Relaxed structures: Fm-3m Cu(111) on Pna21 MgSiN2(100)

12 cells of Cu(111) on 2 of MgSiN2(100), with [10-1] along [001]; the film is strained by −1.5% and −1.7% in the plane and +1.1% along its normal. The learned potential PET-MAD placed the film on the substrate, for up to three pairs of terminations. DFT then relaxed up to 6 Å on each side of the interface, with the rest of the substrate held and the rest of the film rigid, and the same atoms of each slab alone.

The interface (Cu72Mg28N56Si28), relaxed in r2SCAN+rVV10:
184
Lattice="4.9739 0 0 0 12.8906 0 0 0 43.2" pbc="T T F"
N 0.395 5.487 7.054
Mg 2.405 5.611 7.101
N 0.395 11.932 7.054
Mg 2.405 12.056 7.101
N 0.695 2.598 7.402
N 0.695 9.043 7.402
Si 2.312 2.469 7.616
Si 2.312 8.914 7.616
N 3.196 3.856 7.845
N 3.196 10.301 7.845
Si 4.957 4.114 7.907
Si 4.957 10.56 7.907
Mg 4.969 0.757 7.953
Mg 4.969 7.202 7.953
N 2.885 0.973 8.152
N 2.885 7.418 8.152
N 0.364 4.202 9.675
N 0.364 10.648 9.675
Si 2.409 0.785 9.881
Mg 2.485 4.057 9.851
Si 2.409 7.231 9.881
Mg 2.485 10.502 9.851
N 0.696 0.611 9.967
N 0.696 7.056 9.967
N 3.193 5.838 10.496
N 3.193 12.283 10.496
Si 4.924 5.625 10.59
Si 4.924 12.07 10.59
Mg 4.971 2.423 10.654
Mg 4.971 8.868 10.654
N 2.866 2.216 10.786
N 2.866 8.662 10.786
N 0.383 5.444 12.282
N 0.383 11.889 12.282
Mg 2.485 5.654 12.414
Mg 2.485 12.099 12.414
Si 2.422 2.414 12.485
Si 2.422 8.859 12.485
N 0.694 2.606 12.598
N 0.694 9.052 12.598
N 3.18 3.839 13.112
N 3.18 10.284 13.112
Si 4.909 4.031 13.225
Si 4.909 10.476 13.225
Mg 4.971 0.792 13.296
Mg 4.971 7.237 13.296
N 2.87 1.001 13.428
N 2.87 7.447 13.428
N 0.383 4.224 14.912
N 0.383 10.669 14.912
Mg 2.485 4.014 15.044
Mg 2.485 10.46 15.044
Si 2.422 0.809 15.115
Si 2.422 7.254 15.115
N 0.694 0.616 15.228
N 0.694 7.061 15.228
N 3.18 5.829 15.742
N 3.18 12.274 15.742
Mg 4.971 2.431 15.926
Si 4.909 5.637 15.855
Mg 4.971 8.876 15.926
Si 4.909 12.082 15.855
N 2.87 2.221 16.058
N 2.87 8.667 16.058
N 0.383 5.444 17.543
N 0.383 11.889 17.543
Si 2.422 2.414 17.746
Mg 2.485 5.654 17.674
Si 2.422 8.859 17.746
Mg 2.485 12.099 17.674
N 0.694 2.606 17.858
N 0.694 9.052 17.858
N 3.18 3.839 18.373
N 3.18 10.284 18.373
Si 4.909 4.031 18.485
Si 4.909 10.476 18.485
Mg 4.971 0.792 18.557
Mg 4.971 7.237 18.557
N 2.87 1.001 18.689
N 2.87 7.447 18.689
N 0.382 4.224 20.166
N 0.391 10.672 20.163
Mg 2.481 4.017 20.313
Mg 2.491 10.462 20.313
Si 2.429 0.811 20.384
Si 2.433 7.254 20.384
N 0.698 0.621 20.481
N 0.7 7.06 20.489
N 3.18 5.828 21.022
N 3.188 12.277 21.017
Si 4.907 5.634 21.1
Si 4.917 12.084 21.094
Mg 4.965 2.43 21.164
Mg 0.009 8.88 21.158
N 2.869 2.226 21.334
N 2.895 8.667 21.324
N 0.391 5.424 22.779
N 0.428 11.887 22.766
Si 2.419 2.381 23.042
Mg 2.479 5.651 22.998
Si 2.478 8.828 23.039
Mg 2.509 12.079 22.99
N 0.687 2.596 23.097
N 0.747 9.049 23.074
N 3.257 10.272 23.625
N 3.161 3.829 23.667
Si 4.9 4.023 23.72
Mg 0.025 7.237 23.742
Si 0.001 10.474 23.7
Mg 4.972 0.773 23.759
N 2.88 0.978 23.971
N 2.893 7.424 23.979
Cu 2.24 0.008 25.724
Cu 2.353 4.202 25.652
Cu 3.457 10.645 25.715
Cu 3.527 2.027 25.848
Cu 3.536 6.423 25.835
Cu 2.272 8.46 25.837
Cu 0.978 10.689 25.875
Cu 1.003 2.094 25.991
Cu 4.855 4.253 25.995
Cu 1.057 6.327 26.04
Cu 4.799 8.54 26.061
Cu 4.757 12.749 26.12
Cu 2.304 11.419 27.845
Cu 2.299 2.812 27.936
Cu 3.51 4.96 27.912
Cu 1.056 0.646 28.011
Cu 3.507 0.652 28.004
Cu 4.745 2.783 27.99
Cu 1.074 4.916 28.029
Cu 2.3 7.093 28.001
Cu 4.771 7.077 28.016
Cu 1.083 9.242 27.984
Cu 3.508 9.251 27.966
Cu 4.755 11.335 28.032
Cu 3.526 3.488 30.047
Cu 2.294 9.94 30.047
Cu 1.054 12.063 30.035
Cu 2.288 1.34 30.061
Cu 4.774 1.326 30.069
Cu 1.044 3.468 30.053
Cu 2.296 5.63 30.07
Cu 4.773 5.618 30.05
Cu 1.05 7.775 30.066
Cu 3.534 7.783 30.061
Cu 4.781 9.91 30.06
Cu 3.526 12.073 30.058
Cu 1.046 2.04 32.132
Cu 3.534 2.04 32.132
Cu 2.29 4.188 32.132
Cu 4.777 4.188 32.132
Cu 1.046 6.337 32.132
Cu 3.534 6.337 32.132
Cu 2.29 8.485 32.132
Cu 4.777 8.485 32.132
Cu 1.046 10.634 32.132
Cu 3.534 10.634 32.132
Cu 2.29 12.782 32.132
Cu 4.777 12.782 32.132
Cu 1.042 0.614 34.184
Cu 3.528 0.614 34.184
Cu 2.285 2.762 34.184
Cu 4.772 2.762 34.184
Cu 1.042 4.911 34.184
Cu 3.528 4.911 34.184
Cu 2.285 7.059 34.184
Cu 4.772 7.059 34.184
Cu 1.042 9.208 34.184
Cu 3.528 9.208 34.184
Cu 2.285 11.356 34.184
Cu 4.772 11.356 34.184
Cu 2.286 1.328 36.236
Cu 4.773 1.328 36.236
Cu 1.042 3.476 36.236
Cu 3.529 3.476 36.236
Cu 2.286 5.625 36.236
Cu 4.773 5.625 36.236
Cu 1.042 7.773 36.236
Cu 3.529 7.773 36.236
Cu 2.286 9.922 36.236
Cu 4.773 9.922 36.236
Cu 1.042 12.07 36.236
Cu 3.529 12.07 36.236

The strained slab of Fm-3m Cu(111) alone (Cu72), relaxed in r2SCAN+rVV10:
72
Lattice="4.9739 0 0 0 12.8906 0 0 0 24" pbc="T T F"
Cu 1.054 2.081 6.831
Cu 3.541 2.081 6.831
Cu 2.297 4.229 6.831
Cu 4.784 4.229 6.831
Cu 1.054 6.378 6.831
Cu 3.541 6.378 6.831
Cu 2.297 8.526 6.831
Cu 4.784 8.526 6.831
Cu 1.054 10.675 6.831
Cu 3.541 10.675 6.831
Cu 2.297 12.823 6.831
Cu 4.784 12.823 6.831
Cu 1.054 0.644 8.885
Cu 3.541 0.644 8.885
Cu 2.297 2.792 8.885
Cu 4.784 2.792 8.885
Cu 1.054 4.941 8.885
Cu 3.541 4.941 8.885
Cu 2.297 7.089 8.885
Cu 4.784 7.089 8.885
Cu 1.054 9.238 8.885
Cu 3.541 9.238 8.885
Cu 2.297 11.386 8.885
Cu 4.784 11.386 8.885
Cu 2.297 1.336 10.953
Cu 4.784 1.336 10.953
Cu 1.054 3.484 10.953
Cu 3.541 3.484 10.953
Cu 2.297 5.633 10.953
Cu 4.784 5.633 10.953
Cu 1.054 7.781 10.953
Cu 3.541 7.781 10.953
Cu 2.297 9.93 10.953
Cu 4.784 9.93 10.953
Cu 1.054 12.078 10.953
Cu 3.541 12.078 10.953
Cu 1.055 2.058 13.024
Cu 3.542 2.058 13.024
Cu 2.298 4.206 13.024
Cu 4.785 4.206 13.024
Cu 1.055 6.354 13.024
Cu 3.542 6.354 13.024
Cu 2.298 8.503 13.024
Cu 4.785 8.503 13.024
Cu 1.055 10.651 13.024
Cu 3.542 10.651 13.024
Cu 2.298 12.8 13.024
Cu 4.785 12.8 13.024
Cu 1.05 0.631 15.076
Cu 3.537 0.631 15.076
Cu 2.293 2.78 15.076
Cu 4.78 2.78 15.076
Cu 1.05 4.928 15.076
Cu 3.537 4.928 15.076
Cu 2.293 7.077 15.076
Cu 4.78 7.077 15.076
Cu 1.05 9.225 15.076
Cu 3.537 9.225 15.076
Cu 2.293 11.373 15.076
Cu 4.78 11.373 15.076
Cu 2.294 1.345 17.128
Cu 4.781 1.345 17.128
Cu 1.05 3.494 17.128
Cu 3.538 3.494 17.128
Cu 2.294 5.642 17.128
Cu 4.781 5.642 17.128
Cu 1.05 7.791 17.128
Cu 3.538 7.791 17.128
Cu 2.294 9.939 17.128
Cu 4.781 9.939 17.128
Cu 1.05 12.088 17.128
Cu 3.538 12.088 17.128
